Relaxed point defects in Fe13Si2 (P-1)

Each is one defect in a periodic cell, named by the atoms that it adds and removes. Nearby atoms may have rearranged, and its site needn't be the most stable one. Unless it was free, the lattice is the bulk crystal's, which may come from another functional.

One Fe vacancy (Fe77Si12, net moment 193.7 μB), relaxed in r2SCAN:
89
Lattice="8.549 -2.529 -5.8661 1.5845 8.8372 5.835 9.2771 -3.856 5.8485" pbc="T T T"
Fe 7.682 -1.054 -3.558
Fe 11.563 -3.583 -2.387
Fe 8.933 0.624 -2.353
Fe 5.561 -1.477 -2.343
Fe 10.23 -1.489 -2.347
Si 14.061 -3.949 -1.286
Si 10.241 2.397 -1.289
Fe 8.097 -1.822 -1.166
Fe 6.81 0.315 -1.196
Fe 11.531 0.301 -1.223
Fe 12.753 -1.856 -1.149
Fe 11.884 -4.253 -0.032
Fe 10.614 -2.153 -0.004
Fe 4.667 -0.027 -0.018
Fe 9.341 -0.023 -0.031
Fe 3.411 2.128 0.002
Fe 8.059 2.108 -0.045
Fe 6.761 4.184 0.013
Fe 11.428 4.194 -0.009
Fe 14.42 -4.586 1.115
Fe 7.203 -0.356 1.139
Fe 11.874 -0.361 1.121
Fe 5.929 1.749 1.077
Fe 1.259 1.785 1.128
Fe 10.57 1.76 1.118
Fe 8.009 5.976 1.134
Si 8.446 -2.454 1.248
Si 13.091 -2.492 1.243
Fe 2.542 -0.323 1.168
Si 9.238 3.874 1.243
Si 4.626 3.854 1.334
Fe 15.602 -2.819 2.327
Fe 9.737 -0.67 2.298
Fe 14.38 -0.679 2.268
Fe 5.078 -0.642 2.31
Fe 13.114 1.431 2.289
Fe 8.443 1.456 2.297
Fe 11.765 3.523 2.336
Fe 2.428 3.552 2.331
Fe 5.897 5.698 2.288
Fe 10.543 5.661 2.296
Fe 10.947 -2.811 2.353
Fe 3.865 1.545 2.389
Fe 6.999 3.506 2.399
Fe 8.89 -3.21 3.516
Fe 13.545 -3.221 3.51
Fe 7.665 -1.063 3.465
Fe 12.332 -1.082 3.47
Fe 16.988 -1.093 3.452
Fe 10.986 1.007 3.501
Fe 15.64 0.988 3.501
Fe 6.318 1.072 3.498
Fe 9.704 3.13 3.496
Fe 14.363 3.11 3.488
Fe 3.878 5.18 3.463
Fe 8.46 5.251 3.456
Si 14.836 -1.429 4.541
Si 6.284 4.845 4.53
Si 10.167 -1.418 4.573
Fe 16.901 2.79 4.645
Si 11.005 4.899 4.56
Fe 11.426 -3.525 4.678
Fe 8.859 0.695 4.686
Fe 13.527 0.67 4.705
Fe 18.192 0.657 4.679
Fe 7.618 2.823 4.674
Fe 12.246 2.794 4.661
Fe 5.022 7 4.676
Fe 5.431 2.555 5.694
Fe 9.286 -3.85 5.843
Fe 7.991 -1.713 5.816
Fe 11.378 0.346 5.838
Fe 6.706 0.388 5.835
Fe 10.111 2.474 5.83
Fe 14.768 2.471 5.812
Fe 8.843 4.61 5.815
Fe 4.148 4.653 5.84
Fe 7.534 6.679 5.824
Fe 6.676 4.271 6.943
Fe 12.644 2.107 7.005
Fe 7.957 2.158 6.996
Fe 11.343 4.258 6.972
Si 9.21 0.051 7.092
Si 5.374 6.404 7.096
Fe 13.88 3.932 8.145
Fe 10.509 1.828 8.159
Fe 9.22 3.946 8.156
Fe 7.872 6.036 8.183
Fe 11.769 3.494 9.361
